Relaxed point defects in Be2GeSiN4 (I-4)

Each is one defect in a periodic cell, named by the atoms that it adds and removes. Nearby atoms may have rearranged, and its site needn't be the most stable one. Unless it was free, the lattice is the bulk crystal's, which may come from another functional.

Ir in place of one Ge atom (Be24Ge11IrN48Si12, charge -1, atomic moments summing to 1.5 μB), loosely relaxed in r2SCAN:
96
Lattice="-6.1724 -6.1724 -4.1331 6.1724 -6.1724 -4.1331 4.115 -4.115 8.2662" pbc="T T T"
Be 0.021 -10.309 -6.211
N 1.208 -11.216 -5.326
N -1.086 -9.309 -5.21
N 3.047 -9.276 -5.221
Be 2.066 -10.302 -4.151
Be 2.075 -14.383 -4.115
Ir 0 -12.336 -4.114
Ge 0.002 -8.252 -4.138
Ge 4.113 -8.223 -4.131
Be -6.169 -6.172 -4.13
N 3.067 -11.257 -3.057
N 1.049 -9.34 -3.062
N 5.175 -9.326 -3.076
N -1.052 -7.155 -3.066
N -5.166 -7.141 -3.07
N 3.011 -7.146 -3.093
N -3.009 -5.212 -3.098
N 1.052 -5.204 -3.062
N 5.168 -5.205 -3.068
N 1.201 -13.468 -2.938
Si -0.02 -10.31 -2.062
Si 4.118 -10.283 -2.073
Be -2.049 -8.231 -2.063
Be 2.046 -8.241 -2.076
Be 6.156 -8.207 -2.074
Si -4.082 -6.174 -2.092
Si 0.001 -6.181 -2.072
Si 4.085 -6.177 -2.094
Be -2.051 -4.118 -2.075
Be 2.053 -4.119 -2.073
Be 2.083 -12.339 -2.045
N 4.969 -7.304 -1.191
N 0.968 -11.354 -1.064
N 5.096 -11.332 -1.075
N -0.966 -9.215 -1.059
N 3.127 -9.245 -1.082
N -3.124 -7.237 -1.082
N 0.971 -7.234 -1.076
N -0.968 -5.119 -1.083
N 3.127 -5.108 -1.088
N 0.971 -3.12 -1.084
N 3.18 -13.341 -1.049
Ge 2.062 -14.404 -0.01
Be 4.133 -12.339 0.004
Ge -2.054 -10.286 0.001
Ge 2.051 -10.294 0.001
Ge 6.178 -10.267 0.003
Be 0.001 -8.229 0.004
Be 4.109 -8.218 -0.018
Ge -2.058 -6.171 0.001
Ge 2.06 -6.171 -0.001
Be -0.001 -4.118 -0.007
Be 4.097 -4.131 0.015
Ge 2.054 -2.058 -0.006
N 1 -13.322 1.072
N 5.127 -13.303 1.062
N 3.121 -11.374 1.077
N 7.232 -11.362 1.08
N -3.097 -9.208 1.091
N 0.996 -9.206 1.081
N 5.12 -9.181 1.074
N -0.992 -7.253 1.082
N 3.105 -7.262 1.076
N 0.999 -5.082 1.076
N 3.103 -3.129 1.081
N 4.964 -5.046 1.199
Si 2.066 -12.359 2.061
Si 6.178 -12.342 2.062
Be 0.004 -10.293 2.067
Be 4.122 -10.282 2.058
Be 8.233 -10.283 2.072
Si -2.045 -8.228 2.077
Si 2.055 -8.23 2.063
Si 6.19 -8.207 2.069
Be 0.003 -6.165 2.071
Be 4.085 -6.174 2.091
Si 2.049 -4.103 2.074
N 1.094 -11.297 3.048
N 5.189 -11.294 3.046
N 3.037 -9.289 3.044
N -1.072 -9.294 3.061
N 7.14 -9.301 3.067
N 1.088 -7.17 3.056
N 5.196 -7.168 3.067
N 2.994 -5.163 3.088
N 1.085 -3.033 3.063
Be 2.076 -10.296 4.113
Be 6.156 -10.292 4.116
Ge 0.013 -8.234 4.138
Ge 4.115 -8.23 4.129
Be 2.047 -6.165 4.142
Be 6.172 -6.176 4.134
N 3.056 -7.141 5.206
N 5.177 -5.205 5.211
Si 4.114 -6.172 6.199
N 3.149 -5.112 7.192

Ir in place of one Ge atom (Be24Ge11IrN48Si12, charge +1), loosely relaxed in r2SCAN:
96
Lattice="-6.1724 -6.1724 -4.1331 6.1724 -6.1724 -4.1331 4.115 -4.115 8.2662" pbc="T T T"
Be -0.018 -10.25 -6.223
N 1.141 -11.233 -5.245
N -1.084 -9.286 -5.207
N 3.038 -9.282 -5.206
Be -2.081 -10.258 -4.151
Ir 0.006 -12.341 -4.132
Be 2.09 -10.252 -4.107
Ge -4.11 -8.228 -4.139
Ge 0.001 -8.222 -4.13
Ge 4.125 -8.224 -4.133
Be 2.049 -6.175 -4.128
N 1.063 -9.31 -3.054
N 5.18 -9.311 -3.056
N -5.167 -7.14 -3.051
N -1.057 -7.141 -3.052
N 3.048 -7.148 -3.062
N -3.037 -5.189 -3.066
N 1.063 -5.198 -3.053
N 5.177 -5.194 -3.05
N -1.1 -11.207 -3.012
N 3.061 -11.25 -3.049
Si 4.125 -10.28 -2.059
Be 6.2 -8.254 -2.091
Be -2.049 -8.223 -2.064
Be 2.059 -8.222 -2.058
Si -4.072 -6.184 -2.097
Si 0.003 -6.169 -2.062
Si 4.083 -6.151 -2.095
Be -2.046 -4.107 -2.063
Be 2.053 -4.107 -2.066
Be 2.092 -12.314 -2.033
Si 0.022 -10.248 -2.028
N 3.149 -13.337 -1.07
N 0.979 -11.34 -1.071
N 5.093 -11.339 -1.07
N -0.974 -9.211 -1.06
N 3.142 -9.226 -1.072
N 5.043 -7.273 -1.112
N -3.137 -7.226 -1.068
N 0.976 -7.228 -1.071
N -0.968 -5.108 -1.072
N 3.144 -5.108 -1.071
N 0.975 -3.114 -1.074
Ge 2.06 -14.391 0.004
Be 0.002 -12.34 0.009
Be 4.121 -12.332 0.005
Ge -2.051 -10.286 0.011
Ge 2.062 -10.28 0.015
Ge 6.182 -10.286 0.004
Be -4.08 -8.252 -0.015
Be 4.092 -8.253 0.027
Be 0.006 -8.216 0.015
Ge -2.048 -6.164 0.009
Ge 2.057 -6.17 0.008
Be 0.008 -4.114 -0.001
N 0.999 -13.311 1.079
N 5.119 -13.309 1.078
N 3.121 -11.37 1.081
N 7.238 -11.368 1.083
N -3.11 -9.2 1.084
N 0.999 -9.195 1.083
N 5.116 -9.199 1.079
N -0.994 -7.25 1.084
N 3.122 -7.256 1.082
N 7.281 -7.301 1.122
N 1.002 -5.082 1.08
N 3.119 -3.134 1.082
Si 2.057 -12.337 2.068
Si 6.178 -12.338 2.071
Be 0.003 -10.282 2.072
Be 4.114 -10.289 2.074
Be 8.238 -10.289 2.073
Si 6.157 -8.261 2.104
Si -2.049 -8.225 2.072
Si 2.057 -8.226 2.075
Be 0.006 -6.166 2.073
Be 4.09 -6.192 2.099
Si 2.063 -4.114 2.068
N 1.09 -11.279 3.06
N 5.201 -11.282 3.06
N -1.082 -9.284 3.065
N 3.035 -9.285 3.059
N 7.154 -9.297 3.073
N 1.091 -7.162 3.062
N 5.201 -7.169 3.062
N 3.034 -5.168 3.065
N 1.094 -3.05 3.061
Be -2.052 -10.281 4.134
Be 2.069 -10.285 4.128
Ge 0.005 -8.221 4.133
Ge 4.111 -8.229 4.146
Be 2.059 -6.17 4.142
N 3.058 -7.136 5.215
N 5.181 -5.197 5.214
Si 4.12 -6.168 6.203
N 3.152 -5.106 7.196

Ir in place of one Ge atom (Be24Ge11IrN48Si12, charge +3), loosely relaxed in r2SCAN:
96
Lattice="-6.1724 -6.1724 -4.1331 6.1724 -6.1724 -4.1331 4.115 -4.115 8.2662" pbc="T T T"
Be -0.061 -10.214 -6.261
N 1.066 -11.315 -5.275
N -1.088 -9.285 -5.207
N 3.023 -9.297 -5.196
Ge -4.101 -8.242 -4.16
Ir 0.008 -12.339 -4.134
Ge -0.003 -8.209 -4.131
Ge 4.13 -8.222 -4.137
Be 2.041 -6.175 -4.129
Be 2.136 -10.195 -4.035
N 1.068 -9.301 -3.057
N 5.188 -9.301 -3.052
N -5.161 -7.156 -3.065
N 3.055 -7.146 -3.059
N -3.045 -5.189 -3.062
N 1.064 -5.202 -3.052
N 5.172 -5.18 -3.067
N -1.017 -11.284 -2.984
N 3.068 -11.235 -3.046
N -1.06 -7.142 -3.05
Be 6.247 -8.292 -2.126
Be -2.03 -8.234 -2.073
Si -4.042 -6.224 -2.128
Si 0.001 -6.17 -2.059
Si 4.059 -6.109 -2.126
Be -2.051 -4.114 -2.057
Be 2.037 -4.1 -2.077
Be 2.134 -12.263 -2
Si 4.145 -10.272 -2.049
Si 0.063 -10.216 -1.998
Be 2.07 -8.199 -2.049
N 3.145 -13.326 -1.081
N 0.996 -11.33 -1.061
N 5.098 -11.341 -1.069
N -0.974 -9.218 -1.063
N 3.162 -9.204 -1.066
N -3.131 -7.228 -1.063
N 0.977 -7.231 -1.071
N 5.122 -7.194 -1.142
N -0.971 -5.107 -1.072
N 3.142 -5.109 -1.064
N 0.97 -3.118 -1.077
Be -4.026 -8.295 -0.083
Be 4.043 -4.047 -0.085
Ge 2.05 -14.371 -0.013
Be -0.002 -12.335 0.023
Be 4.124 -12.328 0.003
Ge 2.077 -10.266 0.036
Ge 6.19 -10.301 0.004
Be 0.007 -8.212 0.021
Ge -2.035 -6.16 0.013
Ge 2.047 -6.176 0.01
Be 0.011 -4.118 -0.006
Be 4.056 -8.299 0.094
N 0.994 -13.31 1.079
N 5.112 -13.317 1.083
N 3.129 -11.37 1.083
N 7.236 -11.374 1.088
N -3.127 -9.188 1.077
N 0.996 -9.193 1.083
N 5.118 -9.202 1.07
N 3.12 -7.262 1.085
N -0.992 -7.25 1.083
N 7.201 -7.223 1.149
N 1.002 -5.085 1.079
N 3.138 -3.154 1.074
Si 2.052 -12.33 2.06
Si 6.171 -12.342 2.073
Be -0.006 -10.28 2.072
Be 4.108 -10.3 2.086
Be 8.232 -10.29 2.07
Si 6.115 -8.287 2.134
Si -2.051 -8.219 2.067
Si 2.047 -8.232 2.086
Be 0.007 -6.17 2.075
Be 4.053 -6.236 2.136
Si 2.072 -4.133 2.06
N 1.089 -11.277 3.057
N 5.201 -11.281 3.061
N -1.091 -9.283 3.058
N 3.033 -9.289 3.061
N 7.151 -9.292 3.066
N 1.087 -7.164 3.067
N 5.189 -7.17 3.075
N 3.041 -5.178 3.063
N 1.106 -3.058 3.057
Be -2.055 -10.28 4.115
Be 2.069 -10.288 4.126
Ge -0.003 -8.224 4.128
Ge 4.119 -4.119 4.146
Ge 4.092 -8.24 4.165
Be 2.053 -6.18 4.151
N 3.048 -7.139 5.222
N 5.176 -5.194 5.217
Si 4.113 -6.167 6.203
N 3.144 -5.103 7.19

Ir in place of one Ge atom (Be24Ge11IrN48Si12, charge -3, atomic moments summing to 1.6 μB), loosely relaxed in r2SCAN:
96
Lattice="-6.1724 -6.1724 -4.1331 6.1724 -6.1724 -4.1331 4.115 -4.115 8.2662" pbc="T T T"
N -0.977 -11.361 -7.241
Be -0.012 -10.353 -6.144
N 1.216 -11.121 -5.315
N -1.097 -9.271 -5.213
N 3.07 -9.248 -5.207
Be 2.059 -10.284 -4.152
Be 2.036 -14.362 -4.101
Ge 0.004 -8.251 -4.138
Ge 4.114 -8.18 -4.09
Be 2.078 -6.177 -4.113
N 3.059 -11.258 -3.059
N 5.175 -9.363 -3.107
N -1.055 -7.152 -3.065
N -5.18 -7.129 -3.064
N -3.023 -5.217 -3.081
N 1.044 -5.201 -3.059
N 1.201 -13.513 -2.952
N 1.06 -9.314 -3.049
N 3.055 -7.096 -3.036
Be 2.032 -12.375 -2.098
Si -0.026 -10.306 -2.082
Si 4.112 -10.285 -2.078
Be 6.169 -8.264 -2.065
Be -2.063 -8.229 -2.061
Be 2.075 -8.213 -2.077
Si -0.001 -6.182 -2.072
Be -2.059 -4.112 -2.064
Be 2.056 -4.129 -2.069
Si -4.138 -6.148 -2.035
Si 4.274 -6.129 -1.924
N 4.962 -7.533 -1.214
N 0.949 -11.362 -1.073
N 5.096 -11.33 -1.081
N 3.101 -9.273 -1.082
N -3.131 -7.232 -1.083
N 0.966 -7.233 -1.072
N -0.971 -5.125 -1.086
N 3.092 -5.089 -1.082
N 0.968 -3.114 -1.083
N 3.182 -13.334 -1.049
N -0.956 -9.199 -1.048
Ir 6.015 -6.16 -0.177
Be 4.119 -16.443 -0.001
Be 4.131 -12.339 -0.001
Ge -2.046 -10.286 -0.007
Ge 2.033 -10.313 -0.011
Ge 6.178 -10.267 0.003
Be 4.118 -8.28 -0.015
Be -0.003 -8.222 0.005
Ge -2.072 -6.172 -0.001
Ge 2.066 -6.167 -0.011
Be 4.153 -4.169 -0.007
Be -0.005 -4.125 -0.015
Ge 2.046 -2.046 0.006
N 5.134 -13.267 1.05
N 1.002 -13.325 1.066
N 3.11 -11.373 1.076
N 7.241 -11.359 1.08
N -3.082 -9.22 1.09
N 0.996 -9.206 1.08
N 5.111 -9.222 1.096
N 3.108 -7.269 1.066
N -0.994 -7.246 1.084
N 1.003 -5.089 1.079
N 3.093 -3.115 1.081
N 4.975 -4.981 1.194
Si 6.209 -8.191 2.027
Si 2.056 -12.353 2.062
Si 6.185 -12.339 2.072
Be 0.001 -10.286 2.069
Be 4.128 -10.292 2.064
Be 8.231 -10.273 2.077
Si -2.053 -8.224 2.076
Si 2.059 -8.228 2.059
Be 0.005 -6.161 2.071
Be 4.14 -6.155 2.051
Si 2.066 -4.111 2.069
N 1.081 -11.287 3.047
N 3.03 -9.291 3.048
N 5.197 -11.291 3.06
N -1.061 -9.282 3.054
N 7.118 -9.313 3.074
N 1.091 -7.171 3.056
N 5.2 -7.174 3.057
N 3.007 -5.175 3.083
N 1.101 -3.064 3.059
Be 2.061 -10.29 4.125
Ge 4.121 -8.228 4.12
Ge 8.233 -8.25 4.108
Be 2.054 -6.161 4.14
Be 6.169 -6.188 4.12
Ge 0.007 -8.226 4.157
N 3.059 -7.143 5.205
N 5.181 -5.21 5.207
Si 4.112 -6.168 6.201
N 3.158 -5.106 7.191

Ir in place of one Ge atom (Be24Ge11IrN48Si12, charge -2, atomic moments summing to 2.3 μB), loosely relaxed in r2SCAN:
96
Lattice="-6.1724 -6.1724 -4.1331 6.1724 -6.1724 -4.1331 4.115 -4.115 8.2662" pbc="T T T"
Be 0.004 -12.337 -8.257
Be 0.019 -10.298 -6.193
N 1.195 -11.133 -5.322
N -1.094 -9.287 -5.214
N 3.061 -9.261 -5.219
Be 2.049 -10.289 -4.155
Be 2.061 -14.39 -4.114
Ir 0.001 -12.343 -4.134
Ge -4.129 -8.214 -4.128
Ge 0.001 -8.249 -4.138
Ge 4.121 -8.214 -4.122
Be 2.053 -6.183 -4.136
N 3.059 -11.26 -3.059
N 1.057 -9.315 -3.055
N 5.175 -9.345 -3.087
N -1.055 -7.15 -3.064
N -5.18 -7.128 -3.061
N 3.027 -7.137 -3.076
N -3.021 -5.216 -3.083
N 1.051 -5.203 -3.058
N 5.175 -5.206 -3.06
N 1.209 -13.54 -2.949
Be 2.048 -12.369 -2.08
Si -0.026 -10.31 -2.09
Si 4.112 -10.286 -2.075
Be -2.057 -8.227 -2.06
Be 2.054 -8.236 -2.076
Be 6.155 -8.217 -2.055
Si 0 -6.18 -2.07
Be -2.056 -4.117 -2.072
Be 2.063 -4.123 -2.069
Si 4.133 -6.198 -2.05
Si -4.13 -6.147 -2.048
N 4.979 -7.382 -1.185
N 0.955 -11.36 -1.075
N 5.093 -11.335 -1.08
N 3.115 -9.256 -1.082
N -0.952 -9.201 -1.053
N -3.133 -7.229 -1.083
N 0.973 -7.23 -1.074
N -0.969 -5.121 -1.082
N 3.134 -5.112 -1.087
N 0.973 -3.117 -1.081
N 3.177 -13.347 -1.047
Be 4.128 -12.34 -0.003
Ge -2.041 -10.287 -0.01
Ge 2.039 -10.304 -0.011
Ge 6.177 -10.271 0
Be -0.001 -8.224 0.006
Be 4.124 -8.233 -0.022
Ge -2.067 -6.174 0
Ge 2.071 -6.171 -0.003
Be -0.002 -4.122 -0.008
Be 4.112 -4.125 0.016
N 1 -13.324 1.07
N 5.128 -13.281 1.05
N 3.111 -11.375 1.073
N 7.235 -11.362 1.079
N -3.083 -9.224 1.087
N 0.997 -9.204 1.08
N 5.111 -9.211 1.083
N 3.11 -7.266 1.073
N -0.994 -7.249 1.085
N 1.005 -5.086 1.075
N 3.091 -3.116 1.078
N 4.957 -4.981 1.183
Si 6.197 -8.214 2.046
Si 2.057 -12.353 2.063
Si 6.181 -12.34 2.067
Be 0.003 -10.288 2.067
Be 4.12 -10.289 2.057
Be 8.234 -10.281 2.072
Si -2.051 -8.231 2.074
Si 2.06 -8.23 2.062
Be 0.004 -6.165 2.069
Be 4.123 -6.154 2.053
Si 2.058 -4.107 2.072
N 1.085 -11.289 3.049
N 3.034 -9.291 3.049
N 5.19 -11.292 3.05
N -1.07 -9.289 3.06
N 7.129 -9.318 3.079
N 1.09 -7.17 3.056
N 5.203 -7.174 3.058
N 3.002 -5.17 3.084
N 1.088 -3.053 3.057
Be 2.065 -10.29 4.125
Ge 0.012 -8.232 4.147
Ge 4.12 -8.228 4.124
Ge 8.232 -8.246 4.125
Be 2.054 -6.162 4.139
Be 6.173 -6.183 4.122
N 3.06 -7.142 5.206
N 5.183 -5.21 5.207
Si 4.118 -6.17 6.198
N 3.158 -5.108 7.192

Ir in place of one Ge atom (Be24Ge11IrN48Si12, atomic moments summing to 0.8 μB), loosely relaxed in r2SCAN:
96
Lattice="-6.1724 -6.1724 -4.1331 6.1724 -6.1724 -4.1331 4.115 -4.115 8.2662" pbc="T T T"
Be -0.008 -10.276 -6.241
N 1.128 -11.229 -5.328
N -1.084 -9.301 -5.21
N 3.028 -9.289 -5.223
Be 2.06 -14.398 -4.125
Be 2.056 -10.285 -4.145
Ge -0.001 -8.24 -4.134
Ge 4.112 -8.235 -4.142
Be 2.045 -6.185 -4.136
N 3.046 -11.259 -3.063
N 1.053 -9.327 -3.056
N 5.174 -9.333 -3.082
N -5.165 -7.153 -3.082
N -1.058 -7.151 -3.059
N 3.033 -7.154 -3.079
N -3.03 -5.204 -3.085
N 1.059 -5.209 -3.054
N 5.171 -5.198 -3.079
N -1.123 -11.216 -2.932
Si 4.115 -10.289 -2.078
Be -2.055 -8.227 -2.061
Be 2.056 -8.233 -2.071
Be 6.185 -8.245 -2.108
Si -4.096 -6.182 -2.108
Si 0.002 -6.182 -2.066
Si 4.1 -6.171 -2.109
Be -2.055 -4.119 -2.073
Be 2.06 -4.121 -2.071
Be 2.069 -12.33 -2.034
Si 0.007 -10.27 -2.023
N 5.051 -7.297 -1.197
N 3.158 -13.339 -1.066
N 0.979 -11.34 -1.051
N 5.09 -11.337 -1.082
N 3.142 -9.232 -1.085
N -3.15 -7.228 -1.077
N 0.977 -7.235 -1.073
N -0.973 -5.12 -1.083
N 3.155 -5.119 -1.08
N 0.976 -3.124 -1.085
N -0.972 -9.204 -1.049
Ge 2.054 -14.398 -0.011
Be 4.124 -12.336 -0.005
Ge -2.057 -10.282 0.01
Ge 2.068 -10.282 0.012
Ge 6.174 -10.279 -0.002
Be 0.004 -8.218 0.014
Be 4.118 -8.235 -0.012
Ge -2.062 -6.17 -0.001
Ge 2.067 -6.174 -0.001
Ir 6.163 -6.164 -0.003
Be 0.003 -4.125 -0.013
Be 4.112 -4.116 0.009
Ge 2.065 -2.067 -0.014
N 1 -13.319 1.076
N 5.119 -13.304 1.056
N 3.126 -11.375 1.079
N 7.231 -11.366 1.076
N -3.115 -9.199 1.088
N 1.004 -9.197 1.081
N 5.115 -9.193 1.074
N 3.129 -7.258 1.074
N -0.998 -7.249 1.079
N 1.005 -5.085 1.072
N 3.116 -3.141 1.081
N 7.288 -7.291 1.187
Si 2.065 -12.351 2.063
Si 6.171 -12.342 2.059
Be 0.005 -10.286 2.066
Be 4.118 -10.289 2.066
Be 8.229 -10.289 2.071
Si -2.051 -8.225 2.071
Si 2.065 -8.226 2.066
Si 6.162 -8.242 2.101
Be 0.004 -6.166 2.065
Be 4.101 -6.181 2.109
Si 2.056 -4.113 2.071
N 1.094 -11.291 3.049
N 5.194 -11.292 3.053
N -1.079 -9.289 3.055
N 3.037 -9.29 3.052
N 7.141 -9.309 3.072
N 1.093 -7.165 3.053
N 5.193 -7.176 3.08
N 3.016 -5.166 3.077
N 1.086 -3.046 3.057
Be -2.054 -10.289 4.122
Be 2.07 -10.293 4.119
Ge 0.009 -8.227 4.127
Ge 4.109 -8.237 4.146
Be 2.052 -6.169 4.14
Be 6.172 -6.172 4.143
N 3.052 -7.143 5.212
N 5.176 -5.2 5.214
Si 4.115 -6.174 6.199
N 3.145 -5.116 7.188

Ir in place of one Ge atom (Be24Ge11IrN48Si12, charge +2, atomic moments summing to 0.9 μB), loosely relaxed in r2SCAN:
96
Lattice="-6.1724 -6.1724 -4.1331 6.1724 -6.1724 -4.1331 4.115 -4.115 8.2662" pbc="T T T"
Be -0.043 -10.232 -6.243
N 1.105 -11.273 -5.253
N -1.086 -9.286 -5.205
N 3.028 -9.29 -5.202
Ir 0.005 -12.338 -4.131
Be 2.106 -10.23 -4.078
Ge -4.105 -8.235 -4.149
Ge -0.001 -8.215 -4.13
Ge 4.126 -8.224 -4.136
Be 2.045 -6.174 -4.128
N 3.063 -11.243 -3.05
N 1.066 -9.306 -3.056
N 5.184 -9.305 -3.053
N -5.162 -7.15 -3.058
N -1.058 -7.141 -3.05
N 3.053 -7.146 -3.059
N -3.043 -5.19 -3.062
N 1.064 -5.201 -3.052
N 5.174 -5.185 -3.06
N -1.057 -11.245 -3.002
Si 4.133 -10.276 -2.056
Be 6.229 -8.274 -2.11
Be -2.039 -8.229 -2.067
Be 2.066 -8.211 -2.054
Si -4.057 -6.207 -2.112
Si 0.004 -6.17 -2.059
Si 4.07 -6.126 -2.111
Be -2.05 -4.11 -2.061
Be 2.044 -4.103 -2.072
Be 2.113 -12.284 -2.017
Si 0.047 -10.232 -2.012
N 3.145 -13.331 -1.078
N 0.99 -11.333 -1.063
N 5.095 -11.34 -1.071
N -0.973 -9.217 -1.062
N 3.154 -9.214 -1.069
N -3.134 -7.228 -1.065
N 0.977 -7.231 -1.07
N 5.081 -7.232 -1.122
N -0.969 -5.107 -1.072
N 3.143 -5.107 -1.067
N 0.973 -3.116 -1.076
Ge 2.055 -14.38 -0.005
Be 0 -12.338 0.016
Be 4.122 -12.33 0.003
Ge -2.052 -10.288 0.014
Ge 2.072 -10.273 0.027
Ge 6.185 -10.294 0.004
Be -4.057 -8.269 -0.045
Be 0.007 -8.215 0.019
Ge -2.04 -6.162 0.01
Ge 2.051 -6.173 0.009
Be 0.01 -4.116 -0.004
Be 4.069 -4.069 -0.048
Be 4.078 -8.272 0.056
N 0.997 -13.31 1.079
N 5.115 -13.315 1.081
N 3.126 -11.371 1.083
N 7.237 -11.37 1.084
N -3.12 -9.193 1.081
N 0.999 -9.194 1.084
N 5.116 -9.2 1.073
N -0.993 -7.25 1.083
N 3.122 -7.259 1.083
N 7.24 -7.261 1.13
N 1.002 -5.083 1.08
N 3.129 -3.144 1.078
Si 2.055 -12.334 2.065
Si 6.174 -12.34 2.071
Be 0 -10.281 2.072
Be 4.111 -10.295 2.079
Be 8.235 -10.289 2.072
Si 6.133 -8.273 2.118
Si -2.049 -8.223 2.069
Si 2.053 -8.229 2.082
Be 0.006 -6.168 2.074
Be 4.07 -6.219 2.121
Si 2.067 -4.123 2.064
N 1.091 -11.279 3.059
N 5.202 -11.281 3.061
N -1.087 -9.284 3.062
N 3.035 -9.288 3.061
N 7.151 -9.292 3.067
N 1.089 -7.162 3.064
N 5.194 -7.171 3.07
N 3.039 -5.172 3.063
N 1.1 -3.053 3.06
Be -2.053 -10.281 4.125
Be 2.069 -10.288 4.127
Ge 0.002 -8.223 4.13
Be 2.056 -6.176 4.146
Ge 4.102 -8.233 4.157
N 3.052 -7.138 5.219
N 5.179 -5.195 5.216
Si 4.116 -6.168 6.203
N 3.147 -5.105 7.194
